Relaxed surfaces of BSe (R-3m)

Miller indices refer to the conventional cell with roughly a = 3.2 Å, c = 21.4 Å. A slab's termination, or an adsorbate's site, needn't be the most stable one. Unless it was free, the lattice is the bulk crystal's, which may come from another functional.

A (0001) slab (6 B and 6 Se atoms), relaxed in r2SCAN+rVV10 with the first 4 atoms held:
12
Lattice="3.2552 0 0 -1.6276 2.8191 0 0 0 31.5758" pbc="T T F"
Se 0 1.879 14.028
B 1.628 0.94 14.947
B 1.628 0.94 16.628
Se 0 0 17.548
Se 0 0 6.945
B 0 1.879 7.861
B 0 1.879 9.541
Se 1.628 0.94 10.457
Se 1.628 0.94 21.119
B 0 0 22.035
B 0 0 23.715
Se 0 1.879 24.63
